Relaxed crystal structures

FePCl8 (Pbcm), relaxed in r2SCAN+U+rVV10:
{"group": "Pbcm", "cell": {"a": 5.982, "b": 13.586, "c": 13.64}, "sites": [["Fe", "4d", 0.2479, 0.0247, 0.25], ["P", "4c", 0.5453, 0.25, 0], ["Cl", "4d", 0.1829, 0.1862, 0.25], ["Cl", "4d", 0.3885, 0.501, 0.25], ["Cl", "8e", 0.1139, 0.5405, 0.6142], ["Cl", "8e", 0.2631, 0.7019, 0.1054], ["Cl", "8e", 0.3537, 0.144, 0.5467]]}

FeCl3 (R-3), relaxed in r2SCAN+U+rVV10:
{"group": "R-3", "cell": {"a": 6.07, "c": 17.361}, "sites": [["Fe", "6c", 0, 0, 0.3335], ["Cl", "18f", 0.3556, 0.0006, 0.0788]]}

Fe2OCl4 (C2/m), relaxed in r2SCAN+U+rVV10:
{"group": "C2/m", "cell": {"a": 12.081, "b": 3.438, "c": 8.679, "beta": 127.52}, "sites": [["Fe", "4i", 0.1598, 0, 0.2363], ["O", "2a", 0, 0, 0], ["Cl", "4i", 0.218, 0, 0.7926], ["Cl", "4i", 0.4009, 0, 0.6267]]}

FeCl3 (R-3c), relaxed in r2SCAN+U+rVV10:
{"group": "R-3c", "cell": {"a": 5.983, "c": 16.33}, "sites": [["Fe", "6b", 0, 0, 0], ["Cl", "18e", 0.3447, 0, 0.25]]}

FeCl3 (C2/c), relaxed in r2SCAN+U+rVV10:
{"group": "C2/c", "cell": {"a": 10.929, "b": 5.51, "c": 6.68, "beta": 107.31}, "sites": [["Fe", "4e", 0, 0.0988, 0.25], ["Cl", "4e", 0, 0.4905, 0.25], ["Cl", "8f", 0.153, 0.0005, 0.5747]]}

Cs3Fe2Cl9 (P-3m1), relaxed in r2SCAN+U+rVV10:
{"group": "P-3m1", "cell": {"a": 7.098, "c": 8.823}, "sites": [["Cs", "1a", 0, 0, 0], ["Cs", "2d", "1/3", "2/3", 0.6602], ["Fe", "2d", "1/3", "2/3", 0.1805], ["Cl", "3e", 0.5, 0, 0], ["Cl", "6i", 0.1748, 0.8252, 0.3157]]}

Rb3Fe2Cl9 (P63mc), relaxed in r2SCAN+U+rVV10:
{"group": "P6_3mc", "cell": {"a": 6.916, "c": 17.131}, "sites": [["Rb", "2a", 0, 0, 0.255], ["Rb", "2b", "1/3", "2/3", 0.5835], ["Rb", "2b", "1/3", "2/3", 0.9145], ["Fe", "2a", 0, 0, 0.994], ["Fe", "2b", "1/3", "2/3", 0.1795], ["Cl", "6c", 0.1671, 0.8329, 0.0852], ["Cl", "6c", 0.8376, 0.1624, 0.9241], ["Cl", "6c", 0.4984, 0.5016, 0.245]]}

Rb3Fe2Cl9 (P63mc), relaxed in HSE06+D3:
{"group": "P6_3mc", "cell": {"a": 6.915, "c": 17.084}, "sites": [["Rb", "2a", 0, 0, 0.255], ["Rb", "2b", "1/3", "2/3", 0.5838], ["Rb", "2b", "1/3", "2/3", 0.9153], ["Fe", "2a", 0, 0, 0.9942], ["Fe", "2b", "1/3", "2/3", 0.1801], ["Cl", "6c", 0.167, 0.833, 0.0857], ["Cl", "6c", 0.8384, 0.1616, 0.9253], ["Cl", "6c", 0.4974, 0.5026, 0.245]]}

RbFeCl4 (R3), relaxed in r2SCAN+U+rVV10:
{"group": "R3", "cell": {"a": 6.871, "c": 34.082}, "sites": [["Rb", "3a", 0, 0, 0.124], ["Rb", "3a", 0, 0, 0.8711], ["Rb", "3a", 0, 0, 0.3712], ["Fe", "3a", 0, 0, -0.0063], ["Fe", "3a", 0, 0, 0.7499], ["Fe", "3a", 0, 0, 0.2403], ["Cl", "9b", 0.3289, 0.1712, 0.0372], ["Cl", "9b", 0.6681, 0.8189, 0.9568], ["Cl", "9b", 0.5073, 0.5002, 0.1179], ["Cl", "9b", 0.4913, 0.4968, 0.8747]]}

TlFeCl4 (R3), relaxed in r2SCAN+U+rVV10:
{"group": "R3", "cell": {"a": 6.808, "c": 33.667}, "sites": [["Tl", "3a", 0, 0, 0.125], ["Tl", "3a", 0, 0, 0.8681], ["Tl", "3a", 0, 0, 0.3713], ["Fe", "3a", 0, 0, 0.9916], ["Fe", "3a", 0, 0, 0.7481], ["Fe", "3a", 0, 0, 0.2396], ["Cl", "9b", 0.3287, 0.193, 0.0356], ["Cl", "9b", 0.6676, 0.7813, 0.9548], ["Cl", "9b", 0.522, 0.5167, 0.1168], ["Cl", "9b", 0.4703, 0.4758, 0.8723]]}

Tl3Fe2Cl9 (P63mc), relaxed in r2SCAN+U+rVV10:
{"group": "P6_3mc", "cell": {"a": 6.844, "c": 16.918}, "sites": [["Tl", "2a", 0, 0, 0], ["Tl", "2b", "1/3", "2/3", 0.1576], ["Tl", "2b", "1/3", "2/3", 0.8263], ["Fe", "2a", 0, 0, 0.2352], ["Fe", "2b", "1/3", "2/3", 0.4217], ["Cl", "6c", 0.1638, 0.8362, 0.664], ["Cl", "6c", 0.1673, 0.8327, 0.3262], ["Cl", "6c", 0.4997, 0.5003, 0.9874]]}

Tl3Fe2Cl9 (P63/mmc), relaxed in r2SCAN+U+rVV10:
{"group": "P6_3/mmc", "cell": {"a": 6.867, "c": 17.234}, "sites": [["Tl", "2b", 0, 0, 0.25], ["Tl", "4f", "1/3", "2/3", 0.5709], ["Fe", "4f", "1/3", "2/3", 0.1547], ["Cl", "6h", 0.4921, 0.9842, 0.25], ["Cl", "12k", 0.1686, 0.3372, 0.086]]}

Tl3Fe2Cl9 (P-3m1), relaxed in r2SCAN+U+rVV10:
{"group": "P-3m1", "cell": {"a": 6.851, "c": 8.465}, "sites": [["Tl", "1a", 0, 0, 0], ["Tl", "2d", "1/3", "2/3", 0.6535], ["Fe", "2d", "1/3", "2/3", 0.1841], ["Cl", "3e", 0.5, 0, 0], ["Cl", "6i", 0.1694, 0.8306, 0.3248]]}
